Relaxed structures: amorphous SiO2/HfO2 with an oxide layer of 50% Be and 50% W

Each slab has the added oxide between SiO2 below and HfO2 above. Learned potentials melted, quenched and relaxed it. DFT then relaxed only its middle, for up to 12 steps.

A slab (Be4Hf24O112Si24W4), relaxed in r2SCAN:
168
Lattice="10.5 0 0 0 10.5 0 0 0 29" pbc="T T F"
O 1.223 1.496 5.321
O 0.797 4.043 5.314
O 8.543 4.627 5.29
O 10.306 6.548 5.311
O 3.434 2.932 5.605
O 5.775 4.204 5.55
O 0.224 9.252 5.649
Si 10.056 5 5.794
Si 1.808 2.898 5.93
Si 1.114 0.074 6.102
Si 7.151 4.893 6.114
O 6.842 6.506 6.146
O 2.092 7.518 6.142
Si 0.482 7.724 6.194
O 2.669 10.062 6.155
Si 4.738 3.371 6.508
O 4.549 8.046 6.452
Si 3.081 8.616 6.789
Si 5.918 7.465 7.083
O 5.706 2.26 7.278
O 10.038 4.964 7.425
O 0.391 0.531 7.47
O 1.788 3.089 7.567
O 7.397 4.171 7.56
O 6.677 8.809 7.564
O 8.363 1.619 7.655
O 4.088 4.281 7.704
O 0.072 7.45 7.769
Si 7.131 2.637 8.045
Si 9.507 0.617 8.277
Si 2.647 4.184 8.44
O 1.87 5.605 8.429
Si 0.286 5.98 8.45
O 5.611 6.534 8.375
O 2.691 8.867 8.355
O 8.942 9.605 8.382
Si 7.537 9.067 8.91
O 9.891 1.192 9.7
O 7.062 2.769 9.655
O 6.915 10.347 9.719
Si 3.345 9.081 9.846
O 2.604 3.537 9.936
O 10.148 5.793 9.907
Si 5.792 7.066 9.923
O 7.276 7.806 9.858
O 4.324 10.373 9.992
O 4.361 7.833 10.178
Si 5.722 10.47 10.819
O 2.127 9.339 10.911
O 0.026 3.319 11.033
Si 9.973 1.795 11.158
Si 7.046 2.486 11.245
Si 0.067 4.915 11.189
O 6.121 6.192 11.227
Si 2.744 4.146 11.438
O 4.244 4.643 11.388
O 5.862 1.419 11.527
O 1.588 5.3 11.601
O 8.479 1.919 11.786
O 5.947 9.316 11.93
O 0.489 0.833 11.952
O 6.689 3.814 12.09
Si 5.588 5.007 12.188
Si 1.771 10.335 12.17
O 9.46 5.294 12.304
O 3.029 0.675 12.649
O 2.571 3.305 12.83
Be 3.221 1.949 13.391
O 1.299 9.375 13.427
O 7.679 6.843 13.477
O 5.279 5.363 13.703
Hf 6.601 8.746 13.672
W 8.917 5.699 14.015
O 8.407 9.516 14.001
Be 1.842 3.988 14.205
O 6.029 0.126 14.42
O 0.434 5.076 14.436
O 4.779 8.392 14.569
O 4.09 1.975 14.742
O 1.252 2.538 14.742
O 7.997 4.428 14.819
Be 4.59 4.868 14.939
Si 1.231 9.697 15
O 3.013 4.552 15.166
O 0.036 0.32 15.323
O 9.406 6.815 15.407
O 2.624 7.216 15.532
O 2.677 9.881 15.683
W 5.245 0.985 15.758
O 7.202 8.172 15.803
O 0.49 8.46 15.779
Hf 9.006 9.144 15.772
Hf 0.899 6.36 15.917
W 3.869 8.381 16.149
W 0.355 2.126 16.225
O 5.358 4.148 16.188
O 6.693 1.861 16.365
O 9.192 2.722 16.401
O 5.09 6.859 16.504
Hf 7.282 3.779 16.718
O 5.012 9.902 16.7
Si 6.567 7.237 16.93
Hf 3.453 3.621 16.981
O 1.24 3.705 16.965
O 7.477 5.901 17.211
O 1.176 1.058 17.421
O 4.232 1.751 17.364
O 8.299 10.05 17.394
O 0.533 6.096 17.841
O 3.543 5.285 17.921
O 3.543 8.101 18.019
O 6.534 7.866 18.445
O 7.628 3.916 18.719
O 0.705 9.081 18.868
O 2.71 3.078 19.03
Hf 0.996 4.146 19
O 10.415 2.589 19.099
Hf 7.607 9.615 19.158
Hf 0.574 0.621 19.328
Hf 7.672 6.076 19.313
Hf 3.968 6.573 19.261
Hf 4.204 1.504 19.419
O 8.823 7.847 19.36
Hf 0.279 7.332 19.48
O 5.84 0.057 19.78
O 5.567 2.808 19.774
Be 6.991 3.089 19.848
O 9.18 0.111 19.947
O 9.537 5.448 19.918
O 5.753 5.743 19.883
O 2.116 5.896 19.939
O 2.449 0.408 19.95
O 0.53 1.582 21.536
O 4.037 1.578 21.53
O 7.542 1.578 21.531
O 0.54 6.834 21.544
O 4.046 6.833 21.536
O 7.541 6.831 21.54
O 0.537 4.308 21.734
O 4.041 4.305 21.721
O 7.54 4.304 21.73
O 0.535 9.553 21.736
O 4.037 9.553 21.73
O 7.54 9.55 21.732
Hf 2.286 0.17 22.019
Hf 5.789 0.167 22.013
Hf 9.286 0.171 22.02
Hf 2.291 5.424 22.02
Hf 5.791 5.422 22.018
Hf 9.288 5.423 22.026
Hf 0.536 2.835 23.12
Hf 4.039 2.835 23.112
Hf 7.537 2.831 23.117
Hf 0.538 8.086 23.13
Hf 4.039 8.084 23.123
Hf 7.538 8.083 23.126
O 2.286 1.543 23.487
O 5.789 1.539 23.482
O 9.284 1.54 23.493
O 2.292 3.983 23.542
O 5.785 3.981 23.543
O 2.297 6.792 23.495
O 5.789 6.789 23.496
O 9.287 6.791 23.502
O 5.788 9.233 23.546
O 9.286 3.982 23.55
O 2.288 9.235 23.55
O 9.286 9.234 23.554

A slab (Be4Hf24O112Si24W4), relaxed in r2SCAN:
168
Lattice="10.5 0 0 0 10.5 0 0 0 29" pbc="T T F"
O 5.078 5.465 5.206
O 4.267 8.167 5.153
O 4.216 2.88 5.281
O 3.462 0.288 5.396
O 9.48 2.924 5.593
O 6.843 3.628 5.645
O 1.594 2.156 5.675
Si 5.203 6.975 5.832
O 1.657 8.867 5.792
Si 5.261 3.991 5.906
O 6.788 7.422 5.934
Si 3.259 9.254 5.903
O 10.28 0.239 6.028
Si 3.172 1.799 5.952
O 8.656 5.58 6.115
Si 0.085 1.847 6.224
Si 8.335 3.964 6.22
O 9.494 8.159 6.164
Si 0.212 9.227 6.515
Si 8.275 7.118 6.596
O 4.516 6.729 7.271
O 4.916 3.97 7.518
O 3.715 9.208 7.473
O 3.427 1.845 7.563
O 0.013 2.103 7.825
O 8.313 3.641 7.8
O 0.502 9.185 8.133
O 8.092 7.309 8.216
Si 3.869 7.798 8.271
Si 4.4 2.756 8.492
Si 9.313 2.744 8.694
O 2.362 7.375 8.699
O 5.733 1.923 8.886
Si 0.997 8.086 9.24
O 8.335 1.652 9.352
O 10.223 7.158 9.628
Si 8.596 7.293 9.74
O 4.69 7.718 9.672
O 3.729 3.218 9.826
O 9.941 3.668 9.845
Si 6.894 1.962 10.041
O 8.005 5.94 10.397
O 8.081 8.647 10.524
O 3.193 5.614 10.579
O 1.414 8.718 10.671
O 6.856 3.482 10.761
Si 4.305 6.731 10.923
O 6.856 0.64 11.028
Si 3.134 4.064 11.049
O 1.647 3.515 11.186
Si 0.063 3.508 11.329
Si 6.995 5.047 11.296
O 5.625 5.925 11.394
Si 7.812 9.894 11.559
O 3.551 7.689 12.018
O 10.055 2.221 12.08
Si 2.177 8.553 12.061
O 10.186 4.852 12.183
O 9.134 10.298 12.326
O 3.898 3.809 12.42
O 2.501 10.091 12.444
O 7.619 5.062 12.809
O 6.815 9.333 12.803
Be 9.874 0.982 12.874
O 1.221 7.934 13.275
Be 3.341 2.831 13.377
Si 9.136 5.061 13.376
Si 3.236 0.05 13.79
O 3.857 1.487 13.773
O 4.468 9.46 13.987
O 9.58 6.428 14.148
O 1.94 3.182 14.161
O 9.188 3.782 14.39
O 10.225 1.169 14.501
W 6.181 9.576 14.509
O 6.704 0.727 14.811
W 0.663 7.263 14.915
O 7.291 8.041 14.955
O 2.258 10.212 15.025
Si 9.583 2.482 15.194
O 3.494 4.749 15.631
O 0.72 5.309 15.57
W 1.917 3.971 15.748
O 2.239 7.125 15.706
O 4.862 6.792 15.761
Be 6.873 1.852 15.887
O 10.385 8.484 15.916
O 8.369 2.126 16.203
Hf 1.324 0.822 16.278
O 5.618 9.231 16.328
O 0.258 2.764 16.361
O 7.024 5.531 16.406
W 6.484 7.223 16.395
O 5.8 2.722 16.484
O 2.704 2.308 16.642
Be 6.429 4.101 17.015
Hf 3.677 6.076 17.315
O 10.442 0.437 17.72
O 2.506 0.069 17.836
O 2.233 4.594 17.774
O 7.702 7.931 17.785
Hf 4.318 2.515 17.975
O 5.059 4.501 18.015
O 2.766 7.756 18.045
O 7.588 3.765 18.067
O 5.285 7.357 18.064
O 8.004 0.495 18.223
O 5.064 0.665 18.158
Hf 9.148 2.399 18.268
Hf 4.201 9.317 18.272
Hf 9.321 9.258 18.341
O 10.219 7.235 18.42
O 10.08 4.401 18.489
Si 9.749 5.844 19.131
Hf 1.52 0.542 19.543
O 0.392 2.259 19.483
Hf 6.631 0.69 19.622
Hf 1.511 4.085 19.597
O 2.91 2.421 19.742
O 5.573 2.471 19.729
Hf 6.56 4.217 19.715
Hf 1.599 7.542 19.658
Hf 6.72 7.58 19.655
O 0.416 9.339 19.668
O 5.66 9.327 19.734
O 8.302 5.913 19.881
O 2.871 5.846 19.984
O 2.999 9.366 20.047
O 8.186 2.313 20.079
O 8.273 9.17 20.052
O 5.781 5.944 20.172
O 0.417 5.831 20.275
O 1.866 0.6 21.698
O 7.116 0.597 21.699
O 1.866 4.098 21.7
O 7.114 4.099 21.7
O 1.866 7.599 21.698
O 7.116 7.595 21.698
O 4.394 0.6 21.899
O 9.646 0.596 21.898
O 4.394 4.102 21.898
O 9.644 4.094 21.899
O 4.395 7.6 21.897
O 9.645 7.597 21.896
Hf 8.533 2.345 22.184
Hf 3.283 2.35 22.183
Hf 8.534 5.846 22.183
Hf 3.283 5.851 22.183
Hf 3.283 9.348 22.183
Hf 8.534 9.347 22.183
Hf 0.622 0.595 23.286
Hf 5.869 0.598 23.286
Hf 0.62 4.094 23.286
Hf 5.868 4.099 23.287
Hf 0.619 7.595 23.285
Hf 5.871 7.598 23.285
O 1.917 2.347 23.656
O 7.164 2.347 23.655
O 9.976 2.344 23.711
O 4.723 2.351 23.711
O 1.917 5.849 23.657
O 9.977 5.846 23.708
O 4.726 5.852 23.71
O 7.168 5.85 23.658
O 1.917 9.347 23.656
O 4.725 9.348 23.71
O 9.976 9.345 23.71
O 7.166 9.35 23.655

A slab (Be4Hf24O112Si24W4), relaxed in r2SCAN:
168
Lattice="10.5 0 0 0 10.5 0 0 0 29" pbc="T T F"
O 6.141 0.869 5.126
O 4.824 8.987 5.247
O 5.346 5.989 5.305
O 8.602 1.873 5.413
O 6.362 3.542 5.353
O 3.577 0.885 5.747
Si 7.016 2.098 5.753
Si 4.957 0.007 5.854
O 0.947 1.643 5.887
O 10.083 3.88 5.876
O 9.335 6.486 5.937
Si 5.143 7.518 5.914
O 1.465 5.712 5.981
Si 9.977 2.309 6.222
Si 5.979 4.816 6.283
Si 10.425 5.354 6.433
O 6.708 7.78 6.395
O 1.809 9.721 6.539
Si 2.174 0.802 6.567
Si 7.979 6.825 6.813
O 3.753 7.246 6.777
O 7.331 5.355 7.002
Si 2.366 6.455 7.132
O 6.782 2.084 7.366
O 5.356 10.391 7.452
O 5.014 4.557 7.563
O 1.222 7.476 7.677
O 9.706 1.882 7.769
Si 1.21 9.049 7.886
O 10.347 5.186 8.048
O 8.545 7.534 8.132
Si 6.513 0.741 8.223
O 2.41 1.189 8.163
O 10.334 9.829 8.162
O 7.905 10.429 8.242
O 2.702 5.34 8.259
Si 9.359 0.531 8.603
Si 4.13 4.897 8.88
O 2.001 9.416 9.264
Si 2.342 0.481 9.633
Si 10.124 4.835 9.597
O 6.134 1.323 9.672
O 4.828 6.155 9.672
Si 8.608 7.304 9.786
O 3.992 3.663 9.897
O 8.763 5.68 9.989
O 9.954 3.316 10.091
O 9.337 0.803 10.175
O 1.012 5.303 10.278
O 7.323 8.178 10.301
O 3.688 0.379 10.444
O 1.29 1.358 10.546
Si 10.298 1.922 10.853
O 9.79 7.721 10.923
Si 6.075 1.415 11.264
Si 4.6 6.382 11.27
Si 4.111 3.659 11.531
O 2.993 6.547 11.496
Si 1.839 5.397 11.646
Be 4.16 10.142 11.62
Si 6.609 8.729 11.663
O 5.814 10.255 11.654
O 7.379 2.146 11.822
O 5.356 7.69 11.833
O 4.827 2.262 11.927
O 5.016 4.959 11.967
O 2.593 4 12.065
O 9.872 2.051 12.403
Si 10.228 7.239 12.435
O 0.706 5.954 12.647
O 3.356 9.494 12.731
O 7.613 8.885 12.846
Si 8.445 2.627 12.987
O 0.602 8.504 13.076
O 8.546 4.155 13.375
O 9.043 6.835 13.484
Be 8.161 8.035 13.931
W 2.261 8.708 13.902
O 7.814 1.774 14.258
Be 8.993 5.306 14.284
O 2.773 7.151 14.339
O 0.632 2.792 14.827
O 4.881 8.736 15.181
O 7.781 8.315 15.368
O 2.059 9.698 15.379
O 9.245 5.375 15.781
W 7.324 1.669 16.035
O 3.188 2.601 15.973
O 6.02 2.897 16.099
O 5.915 6.379 16.226
W 6.171 8.13 16.15
O 6.399 0.195 16.317
W 1.452 2.936 16.303
O 9.107 1.311 16.425
O 1.763 4.769 16.478
Be 4.516 2.994 16.836
O 1.17 1.175 17.193
Hf 2.126 9.902 17.429
O 1.782 7.933 17.643
O 4.299 4.38 17.728
Hf 9.185 5.38 17.696
O 0.121 3.289 17.847
O 7.482 4.321 17.887
Hf 2.503 5.889 17.936
O 6.067 8.764 17.888
O 7.443 1.778 18.121
O 4.508 1.899 18.051
O 7.815 6.839 18.143
O 4.23 6.904 18.199
Hf 9.711 0.881 18.301
Hf 5.93 5.662 18.304
O 3.779 9.913 18.503
Hf 5.838 0.452 18.582
O 0.491 6.013 18.638
O 8.394 9.933 18.736
O 0.583 9.843 18.811
O 2.461 4.607 19.522
Hf 0.664 7.933 19.515
Hf 4.049 3.158 19.59
Hf 7.573 3.232 19.636
Hf 7.594 8.346 19.586
Hf 4.351 8.319 19.65
Hf 0.627 3.702 19.782
O 9.226 4.467 19.788
O 5.838 4.353 19.853
O 9.488 1.919 20.017
O 2.303 2.159 20.093
O 5.946 7.026 20.054
O 2.483 7.369 20.133
O 5.908 9.638 20.116
O 5.887 1.825 20.153
O 9.354 7.472 20.17
O 0.645 3.094 21.766
O 4.139 3.096 21.765
O 7.647 3.093 21.763
O 0.644 8.343 21.761
O 4.139 8.345 21.761
O 7.646 8.343 21.759
O 0.648 0.567 21.956
O 4.147 0.57 21.955
O 7.648 0.568 21.957
O 0.649 5.815 21.957
O 4.146 5.819 21.956
O 7.649 5.817 21.951
Hf 2.397 1.687 22.249
Hf 5.898 1.685 22.247
Hf 9.399 1.685 22.249
Hf 2.397 6.936 22.248
Hf 5.899 6.935 22.242
Hf 9.399 6.934 22.244
Hf 4.147 4.353 23.348
Hf 7.649 4.351 23.344
Hf 0.647 9.598 23.346
Hf 4.146 9.602 23.346
Hf 7.648 9.598 23.344
Hf 0.648 4.35 23.35
O 2.396 3.06 23.721
O 5.896 3.061 23.715
O 9.398 3.058 23.719
O 2.395 8.309 23.717
O 5.897 8.309 23.71
O 9.396 8.306 23.714
O 5.897 0.249 23.774
O 9.398 0.248 23.776
O 2.398 0.251 23.775
O 2.4 5.502 23.777
O 5.9 5.501 23.771
O 9.396 5.5 23.773

A slab (Be4Hf24O112Si24W4), relaxed in r2SCAN:
168
Lattice="10.5 0 0 0 10.5 0 0 0 29" pbc="T T F"
O 1.266 4.502 5.186
O 0.423 7.21 5.295
O 9.204 5.132 5.364
O 2.024 1.841 5.512
O 6.231 4.824 5.551
O 7.524 7.031 5.62
O 1.295 9.807 5.58
O 9.134 9.117 5.735
O 6.347 9.361 5.701
Si 0.225 5.643 5.751
O 3.734 3.728 5.896
Si 2.143 3.384 6.016
Si 7.704 5.474 5.958
Si 0.193 8.676 6.02
O 3.873 10.435 6.104
Si 2.305 0.413 6.245
Si 7.675 8.526 6.182
Si 4.957 4.532 6.58
Si 5.14 9.681 6.777
O 4.251 5.845 7.218
O 0.579 5.734 7.345
O 7.866 5.01 7.507
O 4.654 8.32 7.516
O 1.551 3.405 7.557
O 0.396 8.59 7.612
O 2.048 0.667 7.829
O 5.615 3.677 7.797
O 7.579 8.41 7.807
O 5.914 10.472 7.978
O 7.849 2.363 8.246
Si 7.139 3.821 8.326
Si 4.088 7.032 8.306
Si 1.022 4.642 8.469
O 2.556 7.418 8.656
Si 7.001 9.549 8.802
Si 1.189 8.236 8.96
O 10.342 1.404 9.057
O 8.326 10.396 9.061
Si 1.315 0.778 9.236
Si 8.722 1.423 9.31
O 2.34 4.956 9.333
O 10.372 4.706 9.612
O 4.567 6.21 9.679
O 0.232 7.367 9.842
O 1.411 9.669 9.814
O 7.133 4.251 9.908
O 6.172 9.21 10.141
O 2.181 1.682 10.205
Si 3.609 5.019 10.316
O 4.123 3.497 10.553
Si 10.148 6.065 10.558
O 8.566 6.329 10.655
O 4.644 0.974 10.836
O 8.422 1.709 10.861
O 3.69 9.037 11.043
Si 3.488 2.087 11.11
Si 5.027 9.902 11.105
Si 7.813 4.976 11.188
Be 2.238 9.19 11.281
O 3.098 5.469 11.79
O 0.519 6.064 11.928
O 8.987 4.236 11.973
Si 9.041 1.277 12.318
O 6.724 5.433 12.321
O 9.686 10.265 12.265
O 1.37 8.813 12.422
O 10.406 2.179 12.516
O 2.85 2.161 12.594
Be 10.226 3.678 12.565
O 5.725 9.903 12.552
Si 1.795 5.524 12.736
Si 0.326 9.67 13.248
O 1.147 4.134 13.322
O 7.982 1.394 13.469
O 8.566 6.758 13.825
O 2.412 6.489 13.919
O 1.198 0.339 14.012
O 5.935 7.694 14.04
Si 5.663 9.345 14.04
W 1.508 2.167 14.099
W 7.007 5.699 14.169
O 4.046 8.967 14.411
O 5.106 5.532 14.467
O 10.054 8.877 14.482
O 7.61 4.188 14.638
W 4.057 7.095 14.551
Be 7.454 0.968 14.818
O 6.541 10.21 15.015
O 0.066 2.48 15.204
O 2.759 2.258 15.252
W 9.235 7.535 15.469
O 7.535 6.544 15.947
O 0.118 6.579 15.972
O 7.942 1.739 16.086
Be 9.279 2.553 16.139
O 3.827 6.964 16.224
O 8.846 8.342 17.018
O 9.614 3.017 17.606
O 5.646 0.218 17.936
O 5.583 2.692 17.851
O 5.64 7.955 17.941
O 2.172 0.245 17.968
Hf 7.289 1.465 18.019
O 2.222 2.71 17.974
O 2.254 5.444 17.97
O 5.66 5.459 17.963
O 2.234 7.938 17.961
O 9.25 0.436 18.051
O 9.197 5.776 18.077
Hf 0.625 6.643 18.147
Hf 7.293 6.703 18.132
Hf 3.917 1.538 18.314
Hf 0.52 1.583 18.352
Hf 3.955 6.799 18.362
O 0.228 8.252 19.342
O 7.562 2.977 19.38
Hf 5.725 4.065 19.413
Hf 9.233 4.188 19.373
Hf 2.164 9.36 19.416
Hf 5.71 9.358 19.43
Hf 2.234 4.088 19.478
O 7.586 8.23 19.466
Hf 9.155 9.524 19.472
O 3.974 2.941 19.772
O 0.42 2.967 19.792
O 3.939 8.252 19.775
O 0.48 0.241 19.948
O 3.939 0.25 19.898
O 7.391 0.257 19.876
O 0.516 5.502 19.868
O 3.958 5.464 19.926
O 7.407 5.468 19.87
O 2.202 4.344 21.568
O 5.705 4.336 21.571
O 9.201 4.339 21.568
O 2.197 9.59 21.568
O 5.703 9.587 21.573
O 9.193 9.59 21.571
O 2.202 1.615 21.769
O 5.702 1.611 21.776
O 9.2 1.615 21.772
O 2.2 6.867 21.753
O 5.699 6.861 21.761
O 9.197 6.864 21.758
Hf 0.448 5.749 22.046
Hf 0.449 0.5 22.057
Hf 3.95 0.5 22.064
Hf 7.451 0.497 22.064
Hf 3.947 5.747 22.051
Hf 7.449 5.745 22.051
Hf 2.198 8.331 23.147
Hf 2.202 3.086 23.154
Hf 5.703 3.082 23.158
Hf 9.204 3.086 23.156
Hf 5.7 8.328 23.151
Hf 9.198 8.329 23.15
O 0.451 4.375 23.519
O 3.949 4.374 23.523
O 7.454 4.373 23.526
O 0.445 9.62 23.522
O 3.944 9.618 23.526
O 7.447 9.617 23.531
O 0.453 1.934 23.585
O 3.951 1.934 23.59
O 7.453 1.932 23.592
O 0.45 7.179 23.573
O 3.946 7.179 23.577
O 7.448 7.177 23.578

A slab (Be4Hf24O112Si24W4), relaxed in r2SCAN:
168
Lattice="10.5 0 0 0 10.5 0 0 0 29" pbc="T T F"
O 4.432 2.27 5.097
O 1.666 3.479 5.214
O 6.175 0.134 5.383
O 9.395 3.806 5.442
O 7.003 2.709 5.515
Si 5.783 1.675 5.824
Si 3.135 2.977 5.83
O 8.606 9.774 5.766
O 6.801 7.912 6.039
O 7.207 5.324 6.057
O 0.163 8.031 6.089
Si 0.353 3.848 6.166
Si 7.929 3.869 6.168
Si 7.053 9.508 6.209
O 0.58 0.2 6.323
O 3.737 4.37 6.395
O 2.503 6.864 6.542
Si 10.016 9.482 6.506
O 2.725 1.775 6.836
O 0.433 5.36 6.782
Si 6.63 6.561 6.944
Si 0.928 6.899 6.995
Si 3.577 5.791 7.141
O 5.041 6.431 7.233
Si 1.262 1.297 7.326
O 0.365 2.667 7.312
O 5.627 1.62 7.459
O 8.175 3.65 7.755
O 6.676 9.743 7.782
O 9.646 9.429 8.074
O 7.392 6.573 8.389
Si 6.426 0.661 8.517
O 2.892 5.455 8.573
O 0.65 7.372 8.551
O 1.536 0.612 8.754
O 7.923 1.244 8.779
Si 7.98 2.824 9.152
O 4.187 3.317 9.341
Si 10.209 8.509 9.274
Si 3.843 4.843 9.74
O 5.433 0.8 9.799
Si 7.781 6.81 9.941
O 6.615 3.066 10.064
O 5.127 5.743 10.097
O 9.039 7.783 10.062
O 9.215 3.056 10.182
Si 1.69 10.442 10.227
Si 5.148 2.354 10.259
O 0.371 9.505 10.37
O 8.137 5.332 10.45
O 2.846 9.345 10.631
O 6.693 7.434 10.967
O 1.88 1.202 11.21
Si 9.092 4.301 11.197
O 3.132 4.95 11.181
O 0.091 4.976 11.286
Si 5.441 6.55 11.496
O 4.335 2.295 11.661
O 1.833 7.049 11.789
Si 2.875 8.313 11.914
O 4.331 7.624 11.959
W 1.601 5.204 12.24
Si 2.825 2.035 12.254
O 1.936 3.357 12.601
O 8.649 3.967 12.7
O 5.691 5.467 12.679
O 8.776 6.563 13.144
O 2.568 9.11 13.289
O 3 1.165 13.568
O 8.934 9.314 13.819
Si 8.662 5.146 13.852
O 1.519 5.561 13.937
Be 9.347 7.771 13.911
Be 9.832 0.056 14.113
Si 5.702 5.121 14.29
Si 2.34 10.376 14.294
O 0.779 0.119 14.608
O 8.957 1.148 14.798
O 5.077 3.759 14.775
O 7.298 4.973 14.755
O 5.288 6.535 14.996
O 10.422 7.325 14.968
O 9.675 4.814 15.063
Be 0.467 5.798 15.221
Hf 7.598 10.073 15.269
O 6.041 1.13 15.518
O 3.228 10.262 15.642
Be 5.644 2.721 15.838
O 7.643 8.044 15.809
O 5.644 9.382 15.912
O 1.33 5.226 16.488
W 5.773 7.532 16.538
Hf 10.127 1.278 16.609
O 9.083 9.998 16.611
W 4.627 0.356 16.744
Hf 9.849 8.11 16.728
O 4.285 2.089 16.83
Hf 8.183 4.638 16.845
O 6.633 3.244 17.052
O 4.15 7.542 17.138
O 9.561 3.14 17.223
O 1.231 8.249 17.327
O 1.394 1.212 17.364
O 6.548 6.03 17.366
O 9.383 6.25 17.359
O 5.957 0.564 18.188
W 1.78 4.861 18.166
O 6.231 8.32 18.285
O 3.63 10.13 18.33
O 2.586 3.331 18.365
O 9.368 1.018 18.538
O 2.808 6.164 18.742
O 9.327 8.386 18.715
Hf 5.842 2.719 18.931
O 8.278 4.647 18.926
Hf 2.3 8.287 18.913
Hf 2.281 1.233 19.188
O 0.305 4.734 19.244
Hf 9.396 2.96 19.302
O 5.263 4.528 19.28
Hf 5.813 6.375 19.424
Hf 9.429 6.443 19.427
O 1.216 9.968 19.575
Hf 5.806 9.674 19.709
Hf 9.572 10.007 19.807
O 4.2 1.877 19.886
O 0.668 2.189 20.02
O 7.557 2.361 19.97
O 0.727 7.357 19.999
O 4.387 7.861 19.972
O 7.596 6.987 20.069
O 7.628 9.824 20.184
O 2.426 0.78 21.614
O 5.927 0.784 21.614
O 9.433 0.78 21.615
O 2.424 6.03 21.615
O 5.923 6.033 21.613
O 9.433 6.032 21.615
O 2.425 3.308 21.811
O 5.922 3.311 21.807
O 9.423 3.309 21.812
O 2.422 8.558 21.814
O 5.921 8.56 21.811
O 9.419 8.558 21.813
Hf 0.674 2.195 22.098
Hf 4.173 2.197 22.098
Hf 7.671 2.199 22.099
Hf 0.671 7.445 22.101
Hf 4.171 7.448 22.1
Hf 7.67 7.447 22.101
Hf 2.425 4.782 23.2
Hf 5.922 4.783 23.198
Hf 9.426 4.782 23.199
Hf 2.423 10.033 23.2
Hf 5.922 10.033 23.199
Hf 9.423 10.032 23.2
O 0.674 0.826 23.572
O 4.172 0.828 23.571
O 7.674 0.827 23.569
O 0.674 3.636 23.622
O 4.175 3.636 23.624
O 7.671 3.637 23.624
O 0.675 6.077 23.575
O 4.172 6.078 23.572
O 7.674 6.076 23.57
O 0.67 8.886 23.625
O 4.173 8.888 23.625
O 7.668 8.886 23.627
